Relaxed structures from a DFT study of H on C's site in B4C (Cm)

They can include metastable forms and reference structures, such as a clean host or a free molecule. Learned potentials proposed many of the starting structures, and made any amorphous part.

A periodic cell (B252C62H, atomic moments summing to 0.7 μB), relaxed in r2SCAN:
315
Lattice="1.4589 0 13.2618 -10.6971 -8.391 -4.4211 10.6971 -8.391 4.4211" pbc="T T T"
B -8.302 -9.296 -3.106
B -8.301 -7.463 -3.107
B -5.487 -9.731 -2.078
B -5.479 -7.046 -2.082
B -8.837 -8.355 -1.726
B -4.529 -11.17 -1.619
B -4.526 -5.61 -1.622
B -6.309 -11.22 -1.518
B -6.304 -5.563 -1.517
C -5.653 -8.391 -1.19
B -2.235 -11.18 -0.841
B -2.234 -5.602 -0.841
H -8.006 -9.266 -0.612
B -7.169 -8.27 -0.517
C -3.574 -11.184 -0.332
C -3.572 -5.598 -0.333
C -2.713 -8.39 -0.053
C -2.641 -13.985 -0.026
B -4.553 -8.386 0.004
B -0.01 -5.596 -0.004
C -2.639 -2.797 -0.025
B -7.752 -6.989 0.445
B 0.87 -15.337 0.512
B 0.869 -12.617 0.519
B -3.508 -12.548 0.526
B -7.768 -9.893 0.513
B -3.544 -9.804 0.509
B 0.864 -9.748 0.518
B -3.543 -6.976 0.511
B 0.864 -7.034 0.519
B -3.508 -4.235 0.526
B 0.869 -4.162 0.522
B 0.872 -1.436 0.517
B -1.988 -14.886 1.345
B -1.994 -13.084 1.341
B 2.378 -12.074 1.335
B 2.375 -10.278 1.339
B -2.017 -9.285 1.325
B -2.017 -7.496 1.326
B 2.375 -6.504 1.34
B 2.377 -4.707 1.339
B -1.994 -3.697 1.341
B -1.986 -1.895 1.348
B -0.559 -15.87 1.435
B -0.575 -12.093 1.429
B -6.327 -10.324 1.367
B -0.586 -10.274 1.421
B -6.334 -6.453 1.362
B -0.585 -6.507 1.423
B -0.575 -4.688 1.431
B -0.557 -0.904 1.441
B -4.952 -9.305 1.458
B -4.956 -7.469 1.46
B -7.781 -7.016 2.24
B 0.958 -15.335 2.262
B -3.428 -12.566 2.274
B 0.944 -12.6 2.266
B 5.323 -12.559 2.271
B -7.787 -9.769 2.263
B -3.434 -9.811 2.267
B 0.935 -9.76 2.267
B 5.324 -9.814 2.271
B -3.434 -6.971 2.268
B 0.935 -7.022 2.268
B 5.323 -6.97 2.271
B -3.428 -4.217 2.274
B 0.944 -4.178 2.269
B 5.32 -4.222 2.271
B 0.969 -1.421 2.269
B -2.548 -13.986 2.79
B 1.815 -11.179 2.785
B -2.562 -8.392 2.783
B 6.199 -8.392 2.788
B 1.814 -5.605 2.787
B -2.549 -2.797 2.79
B 0.017 -11.183 2.899
B -4.352 -8.391 2.913
B 4.401 -8.393 2.903
B 0.017 -5.599 2.901
C 1.087 -13.972 3.089
C -3.301 -11.188 3.095
C 5.456 -11.184 3.101
C -7.662 -8.392 3.071
C 1.07 -8.391 3.099
C -3.301 -5.594 3.096
C 5.455 -5.597 3.099
C 1.088 -2.799 3.094
B -0.254 -13.971 3.576
B -4.641 -11.188 3.574
B 4.109 -11.185 3.567
B -9.005 -8.383 3.559
B -0.273 -8.393 3.571
B 8.486 -8.391 3.57
B -4.645 -5.596 3.568
B 4.109 -5.612 3.564
B -0.259 -2.807 3.571
C -1.595 -13.984 4.078
C -5.98 -11.193 4.083
C 2.769 -11.178 4.073
C -1.612 -8.393 4.075
C 7.149 -8.392 4.078
C -5.982 -5.592 4.081
C 2.771 -5.618 4.075
C -1.597 -2.802 4.079
B 1.973 -13.979 4.401
C 3.701 -13.928 4.397
B -2.434 -11.19 4.42
C -0.701 -11.188 4.395
B 6.325 -11.184 4.421
B -6.803 -8.392 4.408
C -5.07 -8.392 4.4
B 1.94 -8.396 4.421
C 3.676 -8.395 4.396
B -2.436 -5.596 4.42
C -0.702 -5.599 4.396
B 6.325 -5.599 4.42
C 3.702 -2.885 4.404
B 1.954 -2.849 4.417
B -1.559 -12.624 4.946
B 2.821 -12.532 4.944
B -5.933 -9.829 4.943
B -1.562 -9.753 4.943
B 2.817 -9.827 4.943
B 7.202 -9.75 4.945
B -5.934 -6.955 4.941
B -1.564 -7.034 4.943
B 2.817 -6.968 4.945
B 7.201 -7.034 4.944
B -1.558 -4.163 4.947
B 2.821 -4.277 4.952
B -0.024 -15.886 5.748
B -0.028 -0.903 5.748
B 1.42 -14.926 5.803
B 1.378 -13.09 5.84
B 4.333 -13.052 5.776
B -0.049 -12.094 5.762
B -0.052 -10.29 5.764
B -7.38 -9.3 5.842
B -4.426 -9.292 5.768
B 4.326 -9.293 5.767
B -7.38 -7.482 5.842
B -4.427 -7.492 5.768
B 4.327 -7.496 5.768
B -0.053 -6.501 5.766
B -0.054 -4.702 5.767
B 4.337 -3.739 5.775
B 1.404 -1.887 5.826
B -3.004 -12.098 5.855
B 5.755 -12.08 5.86
B -3.005 -10.281 5.853
B 5.757 -10.272 5.855
B 1.371 -9.303 5.854
B 1.371 -7.487 5.855
B -3.005 -6.504 5.853
B 5.757 -6.513 5.855
B -3.005 -4.686 5.856
B 5.758 -4.706 5.861
B 1.374 -3.719 5.853
B -1.488 -12.61 6.695
B 2.885 -12.557 6.693
B -5.864 -9.814 6.69
B -1.491 -9.765 6.694
B 2.887 -9.816 6.695
B 7.274 -9.762 6.695
B -5.864 -6.968 6.689
B -1.493 -7.022 6.695
B 2.887 -6.974 6.696
B 7.274 -7.02 6.695
B -1.488 -4.177 6.697
B 2.889 -4.236 6.698
B 3.765 -13.973 7.212
B -0.613 -11.188 7.21
B -4.992 -8.391 7.215
B 3.763 -8.395 7.214
B -0.615 -5.601 7.213
B 3.769 -2.814 7.216
B 1.972 -13.996 7.304
B -2.412 -11.182 7.332
B 6.351 -11.183 7.327
B -6.788 -8.39 7.311
B 1.962 -8.395 7.327
B 10.758 -8.382 7.336
B -2.412 -5.603 7.332
B 6.352 -5.602 7.328
B 1.971 -2.801 7.316
C -1.353 -13.988 7.514
C -5.734 -11.189 7.517
C 3.011 -11.187 7.525
C -1.379 -8.393 7.524
C 7.405 -8.391 7.523
C -5.732 -5.593 7.516
C 3.012 -5.603 7.528
C -1.351 -2.798 7.515
B 1.669 -11.183 8.003
B -2.72 -8.392 8.017
B 6.059 -8.393 7.995
B 1.67 -5.609 8.008
C 0.329 -11.186 8.503
C -4.061 -8.391 8.518
C 4.718 -8.393 8.499
C 0.329 -5.598 8.504
B -0.489 -13.984 8.838
C 1.245 -13.99 8.805
B -4.867 -11.191 8.844
C -3.139 -11.172 8.833
B 3.887 -11.186 8.841
C 5.623 -11.185 8.816
B -9.234 -8.389 8.841
C -7.501 -8.387 8.801
B -0.506 -8.392 8.845
C 1.23 -8.393 8.819
B 8.28 -8.392 8.837
C 10.018 -8.391 8.813
B -4.864 -5.588 8.842
C -3.137 -5.609 8.831
B 3.89 -5.601 8.844
C 5.624 -5.6 8.818
B -0.488 -2.801 8.84
C 1.246 -2.798 8.811
B 0.387 -15.421 9.36
B -3.99 -12.622 9.367
B 4.762 -12.622 9.364
B 0.384 -12.549 9.361
B 0.368 -9.829 9.369
B 4.764 -9.751 9.365
B 9.153 -9.831 9.36
B -4.02 -9.741 9.397
B -4.019 -7.038 9.395
B 0.369 -6.957 9.37
B 4.765 -7.035 9.367
B 9.155 -6.954 9.36
B -3.986 -4.158 9.366
B 0.385 -4.237 9.364
B 4.763 -4.164 9.366
B 0.39 -1.363 9.361
B 1.895 -14.883 10.179
B 1.895 -13.083 10.178
B -2.488 -12.063 10.192
B 6.271 -12.087 10.185
B 6.276 -10.286 10.185
B -2.524 -10.248 10.23
B 1.881 -9.293 10.189
B 1.881 -7.492 10.19
B -2.521 -6.533 10.227
B 6.277 -6.499 10.187
B -2.485 -4.717 10.191
B 6.272 -4.697 10.186
B 1.896 -3.701 10.183
B 1.897 -1.9 10.181
B -1.058 -14.892 10.271
B -1.062 -13.068 10.272
B 3.318 -12.094 10.272
B -5.454 -10.306 10.272
B 3.315 -10.276 10.273
B -1.078 -9.296 10.281
B 7.709 -9.302 10.269
B -1.078 -7.487 10.281
B 7.71 -7.483 10.27
B -5.448 -6.468 10.269
B 3.316 -6.509 10.275
B 3.319 -4.691 10.274
B -1.06 -3.715 10.274
B -1.057 -1.891 10.271
B 0.46 -15.406 11.111
B 0.456 -12.56 11.11
B 4.835 -12.609 11.113
B 0.44 -9.814 11.117
B 4.836 -9.764 11.114
B 9.23 -9.817 11.108
B 0.441 -6.969 11.118
B 4.836 -7.02 11.116
B 9.232 -6.968 11.107
B 0.457 -4.222 11.113
B 4.835 -4.174 11.114
B 0.461 -1.376 11.111
B 1.334 -13.982 11.625
B 5.712 -11.187 11.632
B 1.315 -8.392 11.635
B 10.109 -8.393 11.621
B 5.712 -5.596 11.633
B 1.336 -2.799 11.628
B -0.463 -13.984 11.74
B 3.912 -11.185 11.742
B -0.49 -8.391 11.743
B 8.308 -8.392 11.74
B 3.913 -5.598 11.744
B -0.461 -2.799 11.742
C 0.569 -11.19 11.941
C 4.962 -8.392 11.943
C 0.571 -5.593 11.943
B 3.623 -13.976 12.411
B 8.003 -11.191 12.413
B 3.616 -8.392 12.413
B 8.002 -5.591 12.413
B 3.622 -2.801 12.414
C 2.282 -13.978 12.915
C 6.665 -11.189 12.919
C 2.275 -8.39 12.915
C 11.052 -8.392 12.917
C 6.665 -5.592 12.922
C 2.283 -2.799 12.922
C 3.185 -11.181 13.231
C 7.574 -8.391 13.232
C 3.185 -5.599 13.233
B 1.448 -11.185 13.256
B 5.838 -8.392 13.259
B 6.711 -9.829 13.783
B 6.71 -6.954 13.783
B 8.219 -9.292 14.603
B 8.218 -7.491 14.603
B 5.26 -13.055 14.687
B 5.265 -9.299 14.691
B 5.264 -7.484 14.691
B 5.256 -3.724 14.687
C 11.289 -8.391 16.36

A periodic cell (B96C23H, charge -1), relaxed in r2SCAN:
120
Lattice="-4.8622 0 8.8409 -8.7521 -5.594 -0.0004 8.7521 -5.594 0.0004" pbc="T T T"
B 0 -5.594 0.004
B -4.378 -2.798 0.005
B 4.373 -2.797 0.006
B 0.866 -9.751 0.508
B 0.871 -7.032 0.533
B 5.245 -6.958 0.528
B 0.867 -4.154 0.533
B 5.249 -4.229 0.527
B 0.865 -1.436 0.502
B -3.527 -6.94 0.554
B -3.524 -4.246 0.553
B -2.003 -9.263 1.344
B -6.375 -6.51 1.313
B -6.372 -4.68 1.317
B -2.004 -1.927 1.341
B -0.585 -10.269 1.41
B -4.966 -7.5 1.431
B 3.801 -7.473 1.435
B -2.033 -7.448 1.385
B -0.579 -6.498 1.441
B 2.376 -6.491 1.355
B -0.579 -4.687 1.44
B 2.375 -4.697 1.353
B -4.964 -3.686 1.434
B -2.033 -3.741 1.387
B 3.802 -3.712 1.437
B -0.585 -0.917 1.411
B 0.928 -9.754 2.243
B 0.928 -1.434 2.236
B 0.941 -7.018 2.282
B 5.325 -6.972 2.274
B -3.539 -6.925 2.344
B -3.537 -4.263 2.343
B 0.94 -4.167 2.283
B 5.326 -4.215 2.273
B -6.969 -5.594 2.648
B -2.572 -8.366 2.798
B 1.814 -5.592 2.805
B -2.572 -2.82 2.798
B -4.35 -8.409 2.915
B -8.738 -5.594 2.868
B 0.009 -5.593 2.907
B -4.35 -2.779 2.915
C 1.086 -8.402 3.102
C 5.462 -5.594 3.099
C 1.087 -2.784 3.102
C -3.703 -5.594 3.237
B -0.258 -8.38 3.589
B 4.116 -5.593 3.569
B -0.257 -2.806 3.588
H -6.533 -5.682 3.74
C -1.605 -8.378 4.08
B -5.235 -5.588 4.073
C 2.779 -5.591 4.084
C -1.604 -2.807 4.08
B -6.75 -8.366 4.408
C -5.033 -8.439 4.415
B -11.162 -5.595 4.414
C -9.434 -5.592 4.376
B -2.618 -5.596 4.435
C -0.755 -5.592 4.372
B -6.751 -2.82 4.405
C -5.034 -2.743 4.413
B -1.538 -9.745 4.939
B -5.739 -6.979 4.926
B -1.584 -7.003 4.933
B -5.744 -4.205 4.916
B -1.587 -4.184 4.934
B -1.535 -1.443 4.938
B 2.834 -6.948 4.95
B 2.837 -4.237 4.95
B -8.763 -6.492 5.745
B -0.049 -6.494 5.747
B -8.764 -4.697 5.743
B -0.049 -4.694 5.747
B -4.402 -9.326 5.79
B -4.367 -7.545 5.814
B 1.387 -7.504 5.832
B -7.303 -7.442 5.81
B -7.305 -3.743 5.809
B 1.389 -3.68 5.836
B -4.37 -3.646 5.813
B -4.403 -1.863 5.787
B -2.972 -10.288 5.855
B -2.993 -6.515 5.896
B -2.995 -4.671 5.894
B -2.971 -0.898 5.857
B -1.453 -9.763 6.684
B -5.817 -6.977 6.69
B -1.467 -7.011 6.69
B 2.888 -6.965 6.698
B -5.819 -4.21 6.685
B -1.469 -4.175 6.691
B 2.891 -4.221 6.697
B -1.452 -1.425 6.683
B -4.978 -8.409 7.228
B -9.33 -5.593 7.2
B -0.596 -5.593 7.207
B -4.98 -2.777 7.226
B -6.774 -8.374 7.321
B -11.128 -5.594 7.312
B -2.391 -5.593 7.341
B -6.773 -2.814 7.321
C -1.345 -8.391 7.513
C -5.713 -5.593 7.513
C 3.009 -5.591 7.518
C -1.347 -2.796 7.514
B -2.69 -8.383 7.985
B -7.059 -5.593 7.996
B 1.675 -5.595 8.001
B -2.693 -2.804 7.982
C -4.025 -8.389 8.508
C -8.402 -5.592 8.506
C 0.343 -5.594 8.505
C -4.028 -2.796 8.505
C -7.514 -8.369 8.823
C -11.873 -5.594 8.794
C -3.129 -5.592 8.829
B 3.885 -5.593 8.826
C -7.513 -2.816 8.824

A periodic cell (B96C23H, atomic moments summing to 0.7 μB), relaxed in r2SCAN:
120
Lattice="-4.8622 0 8.8409 -8.7521 -5.594 -0.0004 8.7521 -5.594 0.0004" pbc="T T T"
B 0.896 -9.763 0.504
B -3.516 -6.954 0.514
B 0.87 -7.04 0.493
B 5.26 -6.96 0.502
B -3.513 -4.247 0.519
B 0.868 -4.163 0.499
B 5.268 -4.241 0.488
B 0.89 -1.438 0.501
B -1.98 -9.279 1.327
B -2.024 -7.463 1.349
B -6.345 -6.522 1.292
B 2.377 -6.503 1.316
B -6.333 -4.7 1.304
B 2.378 -4.711 1.313
B -1.983 -1.923 1.33
B -0.539 -10.285 1.428
B -4.952 -7.522 1.383
B 3.809 -7.474 1.403
B -0.579 -6.508 1.403
B -0.578 -4.7 1.403
B -4.949 -3.687 1.395
B -2.021 -3.743 1.358
B 3.811 -3.732 1.389
B -0.544 -0.915 1.423
B 0.941 -7.028 2.243
B 5.332 -6.974 2.248
B 0.939 -4.188 2.241
B 5.333 -4.229 2.235
B 0.985 -1.435 2.246
B -3.531 -6.942 2.293
B -3.523 -4.259 2.299
B -7.752 -4.191 2.268
B -2.572 -8.378 2.767
B -6.796 -5.645 2.751
B 1.814 -5.607 2.765
B -2.567 -2.823 2.774
B -4.356 -8.427 2.857
B -8.656 -5.609 2.902
B 0.007 -5.605 2.869
B -4.343 -2.783 2.879
C 1.087 -8.404 3.075
C 5.472 -5.598 3.071
C 1.073 -2.818 3.059
C -3.713 -5.615 3.193
B -0.265 -8.386 3.544
B 4.123 -5.604 3.528
B -0.272 -2.814 3.543
B -5.308 -5.641 3.736
C -1.608 -8.382 4.049
C 2.782 -5.611 4.043
C -1.609 -2.806 4.059
C -5.06 -8.457 4.345
C -0.763 -5.596 4.334
B 1.96 -8.391 4.382
B -11.156 -5.595 4.386
C -9.421 -5.599 4.366
B -2.622 -5.591 4.396
C -5.024 -2.755 4.386
B 1.949 -2.841 4.369
B -5.853 -7.057 4.826
B -1.535 -9.747 4.912
B -1.594 -7.009 4.895
B 2.835 -6.951 4.922
B 2.828 -4.263 4.912
B -1.591 -4.186 4.901
B -5.793 -4.121 4.941
B -1.543 -1.444 4.915
H -5.333 -5.301 4.951
B -4.41 -9.318 5.732
B -4.4 -7.514 5.735
B -8.78 -6.498 5.721
B -0.066 -6.497 5.717
B -8.77 -4.701 5.728
B -0.063 -4.709 5.718
B -2.971 -10.28 5.822
B -7.345 -7.47 5.771
B 1.378 -7.49 5.816
B -3.01 -6.51 5.849
B -7.331 -3.725 5.81
B 1.375 -3.711 5.811
B -4.361 -3.615 5.805
B -4.4 -1.851 5.767
B -2.973 -0.89 5.832
B -3.005 -4.674 5.859
B -5.846 -6.965 6.631
B -1.457 -9.763 6.661
B -1.485 -7.017 6.657
B 2.89 -6.951 6.681
B -5.828 -4.182 6.692
B -1.48 -4.18 6.66
B 2.894 -4.22 6.66
B -1.46 -1.427 6.661
B -4.983 -8.398 7.181
B -9.334 -5.597 7.178
B -0.611 -5.601 7.177
B -4.972 -2.755 7.216
B -6.779 -8.378 7.281
B -11.128 -5.594 7.292
B -2.403 -5.6 7.307
B -6.772 -2.795 7.312
C -1.341 -8.391 7.487
C -5.724 -5.59 7.466
C 3.027 -5.577 7.509
C -1.345 -2.804 7.482
B -2.684 -8.394 7.965
B -7.066 -5.595 7.97
B 1.684 -5.591 7.975
B -2.682 -2.801 7.977
C -4.026 -8.398 8.472
C -8.404 -5.598 8.482
C 0.346 -5.605 8.464
C -4.02 -2.793 8.491
C -7.501 -8.378 8.788
B -0.474 -8.39 8.815
B -13.593 -5.597 8.824
C -11.858 -5.602 8.781
B -4.864 -5.603 8.805
C -3.133 -5.6 8.79
C -7.501 -2.811 8.805
B -0.474 -2.811 8.804

A periodic cell (B96C23H, charge +1), relaxed in HSE06:
120
Lattice="-4.8622 0 8.8409 -8.7521 -5.594 -0.0004 8.7521 -5.594 0.0004" pbc="T T T"
B -4.375 -8.385 0.005
B 4.387 -8.379 0.001
B -8.734 -5.587 0.008
B 0.873 -9.734 0.509
B 0.87 -7.018 0.517
B 5.26 -6.946 0.52
B -3.516 -4.233 0.548
B 0.866 -4.151 0.518
B 5.255 -4.224 0.521
B 0.883 -1.432 0.516
B -3.523 -6.934 0.554
B -2.002 -9.257 1.347
B -6.353 -6.498 1.338
B 2.374 -6.481 1.34
B -6.352 -4.652 1.339
B 2.372 -4.691 1.34
B -1.993 -1.912 1.343
B -0.574 -10.258 1.426
B -4.952 -7.501 1.444
B 3.812 -7.452 1.423
B -2.027 -7.449 1.38
B -0.581 -6.488 1.428
B -0.58 -4.682 1.424
B -4.943 -3.658 1.441
B -2.019 -3.719 1.375
B 3.805 -3.713 1.428
B -0.566 -0.904 1.43
B 0.926 -9.704 2.265
B 0.936 -6.998 2.263
B 5.336 -6.953 2.266
B -3.515 -6.931 2.341
B -3.499 -4.227 2.328
B 0.935 -4.17 2.263
B 5.329 -4.214 2.268
B 0.94 -1.442 2.27
B -7.032 -5.559 2.627
B -2.57 -8.367 2.8
B 1.813 -5.586 2.79
B -2.562 -2.798 2.795
B -4.352 -8.417 2.903
B -8.749 -5.581 2.917
B 0.008 -5.585 2.895
B -4.341 -2.752 2.902
C 1.076 -8.364 3.094
C 5.472 -5.583 3.097
C 1.074 -2.8 3.095
C -3.624 -5.579 3.223
B 4.118 -5.599 3.546
B -0.27 -8.352 3.589
B -0.277 -2.813 3.581
H -5.887 -6.44 3.861
B -4.978 -5.399 4
C -1.614 -8.379 4.084
C 2.779 -5.6 4.068
C -1.614 -2.792 4.086
C -5.048 -8.48 4.398
B -11.171 -5.586 4.421
C -9.448 -5.585 4.401
B -2.533 -5.581 4.427
C -0.746 -5.586 4.372
B 1.948 -2.864 4.407
B -6.767 -2.783 4.388
C -5.032 -2.717 4.396
B -5.78 -4.16 4.843
B -1.547 -9.739 4.947
B -5.852 -7.128 4.92
B -1.579 -7.008 4.933
B 2.835 -6.939 4.943
B 2.832 -4.272 4.949
B -1.572 -4.167 4.937
B -1.55 -1.434 4.945
B -8.787 -6.492 5.747
B -0.057 -6.496 5.745
B -8.778 -4.694 5.745
B -0.057 -4.704 5.749
B -4.412 -9.321 5.769
B -7.359 -7.484 5.822
B -4.384 -7.506 5.77
B 1.382 -7.497 5.829
B -7.325 -3.735 5.796
B -4.369 -3.648 5.779
B -4.41 -1.855 5.777
B -2.975 -10.279 5.862
B -2.99 -6.493 5.874
B -2.983 -4.665 5.879
B 1.377 -3.718 5.85
B -2.978 -0.89 5.862
B -1.457 -9.756 6.691
B -5.851 -6.956 6.678
B -1.477 -7.008 6.689
B 2.891 -6.96 6.693
B -5.836 -4.216 6.656
B -1.47 -4.167 6.693
B 2.899 -4.224 6.695
B -1.462 -1.419 6.69
B -4.985 -8.388 7.208
B -9.333 -5.588 7.206
B -0.602 -5.591 7.206
B -4.979 -2.784 7.209
B -6.786 -8.38 7.322
B -11.125 -5.588 7.324
B -2.396 -5.586 7.337
B -6.777 -2.809 7.308
C -1.335 -8.384 7.513
C -5.726 -5.585 7.485
C 3.033 -5.592 7.531
C -1.34 -2.79 7.515
B -2.681 -8.369 7.979
B -7.068 -5.576 7.999
B 1.687 -5.593 8.006
B -2.688 -2.802 7.978
C -4.026 -8.375 8.492
C -8.408 -5.585 8.515
C 0.346 -5.585 8.494
C -4.028 -2.787 8.499
C -7.516 -8.362 8.829
C -11.856 -5.585 8.819
B -4.865 -5.587 8.826
C -3.135 -5.584 8.818
C -7.505 -2.809 8.821

A periodic cell (B96C23H, net moment 1 μB), relaxed in HSE06:
120
Lattice="-4.8622 0 8.8409 -8.7521 -5.594 -0.0004 8.7521 -5.594 0.0004" pbc="T T T"
B -8.734 -5.588 0.004
B 0.882 -9.741 0.514
B 0.872 -7.021 0.521
B -3.519 -6.94 0.55
B 5.265 -6.95 0.521
B -3.515 -4.235 0.546
B 5.262 -4.227 0.521
B 0.869 -4.15 0.522
B 0.888 -1.429 0.517
B -6.35 -6.492 1.314
B 2.376 -6.484 1.341
B -6.347 -4.663 1.315
B 2.375 -4.693 1.34
B -1.986 -1.915 1.348
B -0.554 -10.263 1.436
B -1.992 -9.263 1.352
B -4.953 -7.501 1.425
B 3.814 -7.457 1.422
B -2.028 -7.449 1.382
B -0.577 -6.489 1.432
B -0.576 -4.682 1.429
B -4.946 -3.665 1.425
B -2.024 -3.727 1.38
B 3.809 -3.714 1.424
B -0.549 -0.902 1.442
B 0.965 -9.735 2.264
B -7.776 -7.009 2.267
B 0.941 -7.005 2.268
B 5.336 -6.961 2.267
B -3.529 -6.926 2.338
B -3.519 -4.245 2.331
B 0.942 -4.166 2.269
B 5.331 -4.215 2.266
B -6.886 -5.555 2.695
B -2.571 -8.366 2.798
B 1.816 -5.587 2.792
B -2.567 -2.808 2.795
B -4.352 -8.414 2.901
B -8.686 -5.579 2.914
B 0.01 -5.586 2.898
B -4.346 -2.764 2.903
C 1.086 -8.376 3.094
C 5.474 -5.587 3.095
C 1.088 -2.789 3.096
C -3.693 -5.588 3.227
B -0.262 -8.366 3.579
B 4.123 -5.602 3.554
B -0.265 -2.804 3.572
H -6.058 -6.46 3.805
B -5.21 -5.465 3.903
C -1.607 -8.378 4.079
C 2.782 -5.599 4.071
C -1.605 -2.799 4.079
C -5.044 -8.468 4.404
B -11.157 -5.59 4.412
C -9.427 -5.587 4.393
B -2.592 -5.586 4.42
C -0.758 -5.588 4.368
B -6.769 -2.791 4.4
B 1.963 -2.843 4.414
C -5.043 -2.738 4.399
B -1.537 -9.741 4.94
B -5.822 -7.09 4.935
B -1.586 -7.002 4.926
B 2.833 -6.944 4.945
B -5.795 -4.186 4.868
B -1.583 -4.177 4.929
B -1.538 -1.437 4.938
B 2.834 -4.264 4.95
B -8.778 -6.492 5.748
B -0.06 -6.493 5.743
B -8.772 -4.695 5.747
B -0.061 -4.702 5.745
B -4.408 -9.323 5.772
B -7.341 -7.477 5.825
B -4.377 -7.519 5.783
B 1.384 -7.492 5.833
B -7.322 -3.731 5.803
B -4.382 -3.652 5.783
B 1.38 -3.711 5.848
B -4.408 -1.865 5.774
B -2.969 -10.282 5.852
B -2.996 -6.498 5.876
B -2.997 -4.668 5.877
B -2.973 -0.894 5.852
B -1.455 -9.758 6.686
B -5.837 -6.962 6.685
B -1.478 -7.008 6.684
B 2.893 -6.96 6.694
B -5.829 -4.214 6.66
B -1.475 -4.171 6.686
B 2.898 -4.225 6.697
B -1.458 -1.421 6.684
B -4.977 -8.396 7.213
B -9.333 -5.589 7.203
B -0.604 -5.591 7.203
B -4.977 -2.78 7.211
B -6.777 -8.38 7.323
B -11.127 -5.589 7.315
B -2.397 -5.588 7.334
B -6.771 -2.81 7.313
C -1.336 -8.385 7.51
C -5.721 -5.587 7.495
C 3.031 -5.591 7.531
C -1.34 -2.793 7.51
B -2.68 -8.376 7.986
B -7.065 -5.578 7.997
B 1.686 -5.596 8
B -2.687 -2.799 7.98
C -4.023 -8.38 8.497
C -8.406 -5.588 8.51
C 0.347 -5.589 8.493
C -4.026 -2.787 8.501
B -9.23 -8.39 8.84
C -7.507 -8.368 8.828
B -0.47 -8.38 8.838
C -11.862 -5.587 8.803
B -4.862 -5.588 8.833
C -3.133 -5.586 8.82
C -7.5 -2.809 8.823

A periodic cell (B96C23H, charge -1), relaxed in HSE06:
120
Lattice="-4.8622 0 8.8409 -8.7521 -5.594 -0.0004 8.7521 -5.594 0.0004" pbc="T T T"
B -4.364 -8.389 0
B 0.005 -5.584 0.004
B 0.886 -9.747 0.518
B 0.874 -7.021 0.532
B 5.261 -6.951 0.525
B -3.513 -4.236 0.548
B 5.264 -4.223 0.526
B 0.873 -4.147 0.53
B 0.876 -1.428 0.502
B -3.517 -6.937 0.551
B -6.362 -6.491 1.277
B -6.348 -4.677 1.299
B 2.379 -4.69 1.348
B -1.991 -1.917 1.349
B -0.551 -10.265 1.436
B -1.989 -9.259 1.355
B -4.957 -7.495 1.417
B 3.812 -7.463 1.426
B -2.029 -7.445 1.385
B -0.573 -6.486 1.442
B 2.378 -6.482 1.35
B -0.571 -4.677 1.44
B -4.949 -3.675 1.419
B -2.028 -3.73 1.385
B 3.812 -3.708 1.43
B -0.554 -0.903 1.435
B -7.778 -7.002 2.243
B 0.98 -9.75 2.265
B 0.945 -7.005 2.278
B 5.331 -6.966 2.272
B -3.537 -6.916 2.342
B -3.533 -4.259 2.338
B 0.949 -4.156 2.28
B 5.332 -4.209 2.272
B -6.838 -5.567 2.687
B -2.572 -8.359 2.8
B 1.82 -5.582 2.801
B -2.571 -2.814 2.798
B -4.351 -8.402 2.912
B -8.672 -5.582 2.899
B 0.014 -5.582 2.908
B -4.353 -2.775 2.907
C 1.091 -8.383 3.096
C 5.471 -5.588 3.096
C 1.104 -2.772 3.101
C -3.715 -5.589 3.231
B -0.257 -8.371 3.579
H -6.243 -6.337 3.577
B 4.124 -5.59 3.568
B -0.249 -2.797 3.576
B -5.339 -5.564 3.963
C -1.602 -8.373 4.081
C 2.783 -5.586 4.082
C -1.596 -2.803 4.075
B -6.752 -8.376 4.422
C -5.035 -8.432 4.421
B -11.15 -5.591 4.409
C -9.418 -5.587 4.387
B -2.627 -5.591 4.423
C -0.756 -5.585 4.375
B -6.765 -2.801 4.408
C -5.052 -2.754 4.403
B -1.535 -9.741 4.937
B -1.585 -6.994 4.929
B 2.832 -6.944 4.948
B -5.811 -4.22 4.891
B -1.589 -4.182 4.928
B -1.527 -1.438 4.935
B -5.755 -6.975 4.951
B 2.838 -4.235 4.954
B -0.055 -6.484 5.746
B -8.772 -4.691 5.749
B -0.056 -4.69 5.745
B -2.969 -10.285 5.847
B -4.404 -9.319 5.785
B -4.369 -7.534 5.812
B 1.385 -7.49 5.835
B -7.307 -7.445 5.826
B -8.765 -6.486 5.752
B -7.322 -3.729 5.813
B -4.397 -3.661 5.787
B 1.388 -3.681 5.843
B -4.409 -1.874 5.771
B -2.969 -0.9 5.846
B -2.994 -6.505 5.889
B -3.004 -4.67 5.881
B -1.457 -9.758 6.684
B -5.814 -6.971 6.7
B -1.47 -7.004 6.686
B 2.893 -6.961 6.694
B -5.829 -4.211 6.673
B -1.477 -4.168 6.685
B 2.895 -4.218 6.7
B -1.453 -1.42 6.682
B -4.971 -8.406 7.23
B -9.335 -5.587 7.202
B -0.601 -5.585 7.205
B -4.98 -2.78 7.212
B -6.766 -8.372 7.329
B -11.132 -5.59 7.306
B -2.394 -5.586 7.337
B -6.77 -2.806 7.319
C -1.338 -8.383 7.51
C -5.712 -5.586 7.514
C 3.021 -5.588 7.524
C -1.339 -2.792 7.512
B -2.682 -8.376 7.991
B -7.06 -5.584 7.994
B 1.68 -5.591 7.994
B -2.687 -2.798 7.98
C -4.02 -8.384 8.513
C -8.403 -5.587 8.505
C 0.345 -5.587 8.5
C -4.027 -2.791 8.498
B -4.855 -11.181 8.836
C -7.503 -8.367 8.83
C -11.877 -5.589 8.784
C -3.129 -5.585 8.828
B -9.223 -2.788 8.839
C -7.502 -2.806 8.826
